Relaxed surfaces of BaSb2Sc6Os6Ti2Sr (P4/nmm)

Miller indices refer to the conventional cell with roughly a = 4.5 Å, c = 37.4 Å. A slab's termination, or an adsorbate's site, needn't be the most stable one. Unless it was free, the lattice is the bulk crystal's, which may come from another functional.

A (201) slab (10 Ba, 60 Os, 20 Sb, 60 Sc, 10 Sr and 20 Ti atoms), relaxed in r2SCAN with the first 70 atoms held:
180
Lattice="4.5041 0 0 0 74.934 0 0 0 26.8757" pbc="T T F"
Sb 1.126 39.628 11.349
Sc 1.126 4.347 11.48
Sc 3.378 41.814 11.48
Os 3.378 5.831 11.57
Os 1.126 43.349 11.573
Sc 1.126 7.491 11.669
Sc 3.378 44.958 11.669
Os 3.378 9.183 11.771
Os 1.126 46.66 11.772
Ti 1.126 10.618 11.858
Os 3.378 12.136 11.949
Ti 3.378 48.085 11.858
Sc 1.126 13.72 12.045
Os 1.126 49.642 11.952
Sc 3.378 51.187 12.045
Sb 3.378 15.976 12.18
Sr 1.126 54.296 12.232
Sr 3.378 19.555 12.396
Sb 1.126 57.875 12.447
Sc 1.126 22.664 12.583
Sc 3.378 60.131 12.583
Os 3.378 24.209 12.676
Os 1.126 61.715 12.679
Ti 1.126 25.766 12.77
Ti 3.378 63.233 12.77
Os 3.378 27.191 12.856
Os 1.126 64.668 12.856
Sc 1.126 28.893 12.958
Sc 3.378 66.36 12.958
Os 3.378 30.502 13.055
Sc 1.126 32.037 13.148
Os 1.126 68.02 13.058
Sc 3.378 69.504 13.148
Sb 3.378 34.223 13.279
Ba 1.126 72.843 13.349
Ba 3.378 38.34 13.527
Sb 1.126 2.025 13.596
Sc 3.378 4.212 13.728
Sc 1.126 41.679 13.728
Os 1.126 5.747 13.821
Os 3.378 43.162 13.817
Sc 3.378 7.356 13.917
Sc 1.126 44.823 13.917
Os 1.126 9.057 14.02
Os 3.378 46.515 14.019
Ti 3.378 10.483 14.106
Ti 1.126 47.95 14.106
Os 1.126 12.039 14.199
Os 3.378 49.467 14.197
Sc 3.378 13.585 14.293
Sc 1.126 51.052 14.293
Sb 3.378 53.307 14.428
Sr 1.126 16.694 14.48
Sr 3.378 56.886 14.644
Sb 1.126 20.273 14.695
Sc 3.378 22.529 14.831
Sc 1.126 59.996 14.831
Os 1.126 24.113 14.927
Os 3.378 61.541 14.924
Ti 3.378 25.63 15.018
Ti 1.126 63.097 15.018
Os 1.126 27.066 15.104
Os 3.378 64.523 15.104
Sc 3.378 28.758 15.206
Sc 1.126 66.225 15.206
Os 1.126 30.418 15.306
Os 3.378 67.833 15.303
Sc 3.378 31.902 15.395
Sc 1.126 69.368 15.395
Sb 3.378 71.555 15.527
Sr 3.378 20 7.742
Sb 1.126 58.834 7.768
Sc 3.378 60.589 7.918
Sc 1.126 23.165 8.021
Os 3.378 24.631 8.412
Sc 1.126 29.06 8.409
Os 1.126 62.103 8.423
Sc 3.378 66.509 8.391
Ba 1.126 72.773 8.365
Ti 1.126 26.059 8.539
Sc 1.126 32.169 8.47
Sb 3.378 34.013 8.486
Ti 3.378 63.495 8.545
Os 3.378 27.427 8.558
Os 3.378 30.603 8.585
Os 1.126 64.822 8.551
Os 1.126 68.16 8.606
Sc 3.378 69.592 8.624
Ba 3.378 39.024 8.745
Sb 1.126 2.799 8.906
Sc 3.378 4.623 9.114
Sc 1.126 42.113 9.228
Os 1.126 6.168 9.387
Sc 3.378 7.722 9.368
Os 3.378 43.547 9.401
Sc 1.126 45.212 9.357
Os 1.126 9.33 9.657
Sc 3.378 13.676 9.72
Os 3.378 46.875 9.66
Sc 1.126 51.309 9.679
Sr 3.378 57.181 9.711
Ti 3.378 10.719 9.781
Sr 1.126 16.878 9.842
Ti 1.126 48.241 9.79
Os 1.126 12.155 9.866
Os 3.378 49.614 9.854
Sb 3.378 53.26 9.895
Sb 1.126 20.56 10.12
Sc 3.378 22.759 10.322
Sc 1.126 60.198 10.362
Os 1.126 24.371 10.493
Os 3.378 61.79 10.497
Ti 3.378 25.893 10.616
Ti 1.126 63.334 10.625
Os 1.126 27.379 10.695
Sc 3.378 29.058 10.732
Os 3.378 64.831 10.685
Sc 1.126 66.498 10.725
Os 1.126 30.677 10.791
Sc 3.378 32.169 10.83
Ba 1.126 35.316 10.761
Os 3.378 68.073 10.806
Sc 1.126 69.639 10.847
Sb 3.378 71.936 10.791
Ba 3.378 1.202 10.978
Ba 1.126 35.047 15.897
Sc 1.126 4.08 16.046
Sc 3.378 41.544 16.029
Ba 3.378 0.932 16.115
Os 3.378 5.572 16.084
Sc 1.126 7.19 16.144
Sb 1.126 39.247 16.085
Os 1.126 43.11 16.069
Os 3.378 8.87 16.181
Sc 3.378 44.685 16.15
Os 1.126 46.352 16.191
Ti 1.126 10.355 16.259
Ti 3.378 47.849 16.25
Os 3.378 11.877 16.383
Os 1.126 49.393 16.379
Sc 3.378 50.985 16.514
Sc 1.126 13.49 16.554
Sb 3.378 15.688 16.756
Sr 3.378 19.371 17.034
Os 3.378 24.093 17.01
Sb 1.126 57.922 16.981
Os 1.126 61.569 17.022
Ti 1.126 25.53 17.095
Ti 3.378 62.942 17.085
Sc 1.126 22.572 17.155
Os 3.378 26.919 17.219
Sr 1.126 54.002 17.165
Sc 3.378 59.873 17.196
Os 1.126 64.308 17.216
Sc 1.126 28.526 17.507
Os 3.378 30.081 17.489
Sc 3.378 65.97 17.519
Os 1.126 67.636 17.475
Sc 3.378 69.069 17.648
Sc 1.126 31.625 17.762
Sb 3.378 33.45 17.97
Ba 1.126 72.159 18.13
Os 1.126 5.646 18.29
Os 1.126 8.821 18.317
Ti 3.378 10.189 18.337
Sc 1.126 41.591 18.252
Os 3.378 43.023 18.27
Os 3.378 46.361 18.325
Ti 1.126 47.688 18.331
Sb 1.126 2.235 18.389
Sc 3.378 4.079 18.406
Sc 3.378 7.188 18.467
Os 1.126 11.618 18.463
Ba 3.378 38.41 18.511
Sc 1.126 44.674 18.485
Os 3.378 49.079 18.453
Sc 3.378 13.084 18.855
Sc 1.126 50.594 18.958
Sr 1.126 16.249 19.134
Sb 3.378 52.349 19.108

A (103) slab (6 Ba, 36 Os, 12 Sb, 36 Sc, 6 Sr and 12 Ti atoms), relaxed in r2SCAN with the first 74 atoms held:
108
Lattice="4.5041 0 0 0 39.7653 0 0 0 33.0686" pbc="T T F"
Sb 1.126 0.569 12.136
Os 1.126 27.223 12.188
Os 3.378 7.951 12.408
Sc 1.126 22.183 12.762
Sc 3.378 28.817 12.764
Sc 3.378 2.629 12.88
Ti 1.126 9.303 12.897
Sr 1.126 15.92 12.893
Os 3.378 23.639 13.288
Os 1.126 30.382 13.329
Os 1.126 4.076 13.403
Os 3.378 10.733 13.414
Ti 1.126 25.105 13.817
Sc 3.378 31.779 13.834
Ba 3.378 38.483 13.862
Sc 3.378 5.591 13.95
Sc 1.126 12.226 13.953
Sb 1.126 19.293 14.112
Os 3.378 26.449 14.303
Os 1.126 7.195 14.53
Sb 3.378 14.351 14.721
Sc 3.378 21.418 14.88
Sc 1.126 28.052 14.882
Sc 1.126 1.864 14.998
Ti 3.378 8.538 15.015
Ba 1.126 34.926 14.971
Os 1.126 22.911 15.419
Os 3.378 29.568 15.43
Os 3.378 3.262 15.503
Os 1.126 10.004 15.545
Sr 3.378 17.723 15.939
Ti 3.378 24.34 15.935
Sc 1.126 31.014 15.952
Sc 1.126 4.826 16.069
Sc 3.378 11.46 16.071
Os 1.126 25.693 16.424
Sb 1.126 38.804 16.372
Os 3.378 6.42 16.644
Sb 3.378 33.074 16.696
Sc 1.126 20.653 16.998
Sc 3.378 27.287 17
Sc 3.378 1.099 17.116
Ti 1.126 7.773 17.133
Sr 1.126 14.39 17.129
Os 3.378 22.109 17.524
Os 1.126 2.545 17.639
Os 3.378 9.202 17.65
Os 1.126 28.851 17.565
Ti 1.126 23.575 18.053
Sc 3.378 30.249 18.07
Ba 3.378 36.953 18.098
Sc 3.378 4.061 18.187
Sc 1.126 10.695 18.189
Sb 1.126 17.762 18.348
Os 3.378 24.918 18.539
Os 1.126 5.664 18.766
Sb 3.378 12.82 18.957
Sc 3.378 19.887 19.116
Sc 1.126 26.522 19.118
Sc 1.126 0.334 19.234
Ba 1.126 33.395 19.207
Ti 3.378 7.008 19.251
Os 3.378 1.731 19.739
Os 1.126 21.38 19.655
Os 3.378 28.037 19.666
Os 1.126 8.474 19.781
Sr 3.378 16.193 20.175
Ti 3.378 22.81 20.171
Sc 1.126 29.484 20.188
Sc 1.126 3.296 20.305
Sc 3.378 9.93 20.307
Os 1.126 24.162 20.66
Os 3.378 4.89 20.881
Sb 3.378 31.544 20.933
Sb 1.126 2.805 7.838
Sc 3.378 4.427 8.547
Os 1.126 5.792 9.256
Ba 3.378 0.678 9.375
Sc 3.378 7.278 9.696
Sb 1.126 21.619 9.871
Os 1.126 8.698 10.427
Sc 3.378 23.262 10.502
Sc 1.126 3.462 10.716
Ti 3.378 10.01 10.948
Os 3.378 4.839 11.258
Os 1.126 11.36 11.432
Sr 3.378 19.66 11.425
Os 1.126 24.573 11.395
Sc 3.378 12.871 11.731
Sc 1.126 6.356 11.836
Ti 3.378 25.884 11.872
Ti 1.126 6.229 21.197
Sc 3.378 25.757 21.233
Sc 1.126 19.242 21.338
Sr 1.126 12.453 21.643
Os 3.378 20.753 21.636
Os 3.378 7.54 21.674
Os 1.126 27.274 21.811
Ti 1.126 22.103 22.121
Sc 3.378 28.651 22.352
Sc 1.126 8.851 22.567
Os 3.378 23.415 22.641
Sb 3.378 10.494 23.198
Sc 1.126 24.835 23.373
Ba 1.126 31.435 23.693
Os 3.378 26.321 23.812
Sc 1.126 27.686 24.521
Sb 3.378 29.308 25.231

A (103) slab (10 Ba, 60 Os, 20 Sb, 60 Sc, 10 Sr and 20 Ti atoms), relaxed in r2SCAN with the first 76 atoms held:
180
Lattice="4.5041 0 0 0 39.7653 0 0 0 41.5407" pbc="T T F"
Os 1.126 25.693 16.424
Sb 1.126 38.804 16.372
Os 3.378 6.42 16.644
Sb 3.378 33.074 16.696
Sc 1.126 20.653 16.998
Sc 3.378 27.287 17
Sc 3.378 1.099 17.116
Ti 1.126 7.773 17.133
Sr 1.126 14.39 17.129
Os 3.378 22.109 17.524
Os 1.126 2.545 17.639
Os 3.378 9.202 17.65
Os 1.126 28.851 17.565
Ti 1.126 23.575 18.053
Sc 3.378 30.249 18.07
Ba 3.378 36.953 18.098
Sc 3.378 4.061 18.187
Sc 1.126 10.695 18.189
Sb 1.126 17.762 18.348
Os 3.378 24.918 18.539
Os 1.126 5.664 18.766
Sb 3.378 12.82 18.957
Sc 3.378 19.887 19.116
Sc 1.126 26.522 19.118
Sc 1.126 0.334 19.234
Ba 1.126 33.395 19.207
Ti 3.378 7.008 19.251
Os 3.378 1.731 19.739
Os 1.126 21.38 19.655
Os 3.378 28.037 19.666
Os 1.126 8.474 19.781
Sr 3.378 16.193 20.175
Ti 3.378 22.81 20.171
Sc 1.126 29.484 20.188
Sc 1.126 3.296 20.305
Sc 3.378 9.93 20.307
Sb 1.126 37.274 20.608
Os 1.126 24.162 20.66
Os 3.378 4.89 20.881
Sb 3.378 31.544 20.933
Sc 1.126 19.122 21.234
Sc 3.378 25.757 21.236
Ti 1.126 6.242 21.369
Sr 1.126 12.86 21.366
Sc 3.378 39.334 21.352
Os 3.378 20.578 21.76
Os 1.126 27.321 21.801
Os 1.126 1.015 21.875
Os 3.378 7.672 21.886
Ti 1.126 22.045 22.289
Sc 3.378 28.719 22.306
Ba 3.378 35.422 22.334
Sc 3.378 2.53 22.423
Sc 1.126 9.165 22.425
Sb 1.126 16.232 22.584
Os 3.378 23.388 22.775
Os 1.126 4.134 23.002
Sb 3.378 11.29 23.193
Sc 3.378 18.357 23.352
Sc 1.126 24.991 23.354
Ba 1.126 31.865 23.443
Ti 3.378 5.477 23.487
Sc 1.126 38.568 23.47
Os 1.126 19.85 23.891
Os 3.378 26.507 23.902
Os 3.378 0.201 23.975
Os 1.126 6.943 24.017
Sr 3.378 14.662 24.411
Ti 3.378 21.279 24.408
Sc 1.126 27.953 24.424
Sc 1.126 1.765 24.541
Sc 3.378 8.399 24.543
Sb 1.126 35.743 24.844
Os 1.126 22.632 24.896
Os 3.378 3.359 25.117
Sb 3.378 30.013 25.169
Sb 1.126 3.046 7.684
Sc 3.378 4.654 8.45
Ba 3.378 0.915 9.167
Os 1.126 5.98 9.243
Sc 3.378 7.416 9.746
Sb 1.126 21.666 9.844
Sc 3.378 23.274 10.514
Sc 1.126 3.622 10.581
Os 1.126 8.775 10.552
Ti 3.378 10.029 11.115
Os 3.378 4.942 11.206
Sr 3.378 19.665 11.313
Os 1.126 24.528 11.462
Os 1.126 11.39 11.553
Sc 3.378 12.886 11.792
Sb 1.126 0.859 11.941
Sc 1.126 6.407 11.871
Ti 3.378 25.806 12.002
Os 1.126 27.084 12.361
Os 3.378 7.93 12.528
Sr 1.126 15.921 12.669
Sc 3.378 28.725 12.667
Sc 3.378 2.718 12.769
Sc 1.126 22.156 12.76
Ti 1.126 9.314 13.072
Os 1.126 4.089 13.35
Os 1.126 30.232 13.344
Os 3.378 23.588 13.357
Os 3.378 10.758 13.553
Ba 3.378 38.656 13.714
Sc 3.378 31.583 13.774
Sb 1.126 19.287 13.908
Ti 1.126 25.028 13.942
Sc 3.378 5.576 13.966
Sc 1.126 12.316 14.024
Os 3.378 26.449 14.403
Ba 1.126 34.59 14.463
Os 1.126 7.175 14.572
Sb 3.378 14.452 14.649
Sc 3.378 21.362 14.87
Sc 1.126 28.047 14.908
Sc 1.126 1.868 14.976
Ti 3.378 8.534 15.106
Os 3.378 29.526 15.421
Os 3.378 3.251 15.463
Os 1.126 22.864 15.458
Os 1.126 10.03 15.602
Sr 3.378 17.737 15.851
Sc 1.126 31.003 15.932
Ti 3.378 24.293 15.991
Sc 1.126 4.807 16.065
Sc 3.378 11.507 16.134
Sc 1.126 17.545 25.406
Ti 1.126 4.759 25.55
Sc 3.378 24.245 25.475
Sc 3.378 37.815 25.609
Sr 1.126 11.315 25.69
Os 3.378 19.022 25.939
Os 3.378 6.188 26.083
Os 1.126 25.801 26.077
Os 1.126 39.292 26.12
Ti 1.126 20.518 26.435
Sc 3.378 1.006 26.633
Sc 3.378 27.185 26.565
Sc 1.126 7.69 26.671
Sb 1.126 14.6 26.892
Os 3.378 21.877 26.968
Os 1.126 2.603 27.138
Ba 3.378 34.227 27.078
Sc 3.378 16.736 27.517
Ti 3.378 4.024 27.599
Sb 3.378 9.765 27.633
Sc 1.126 23.476 27.574
Ba 1.126 30.162 27.826
Sc 1.126 37.234 27.767
Os 1.126 18.294 27.987
Os 1.126 5.464 28.183
Os 3.378 24.963 28.191
Os 3.378 38.585 28.197
Ti 3.378 19.738 28.469
Sc 3.378 6.896 28.781
Sc 1.126 26.334 28.772
Sc 1.126 0.327 28.874
Sr 3.378 13.131 28.872
Os 1.126 21.122 29.012
Os 3.378 1.968 29.179
Ti 1.126 3.246 29.539
Sb 3.378 28.193 29.6
Sc 1.126 16.166 29.749
Sc 3.378 22.645 29.67
Os 3.378 17.662 29.987
Os 3.378 4.524 30.078
Sr 1.126 9.387 30.227
Os 1.126 24.111 30.335
Ti 1.126 19.023 30.425
Sc 1.126 5.778 31.027
Os 3.378 20.277 30.989
Sc 3.378 25.43 30.96
Sb 3.378 7.386 31.697
Sc 1.126 21.636 31.795
Os 3.378 23.072 32.298
Ba 1.126 28.137 32.373
Sc 1.126 24.398 33.09
Sb 3.378 26.006 33.857
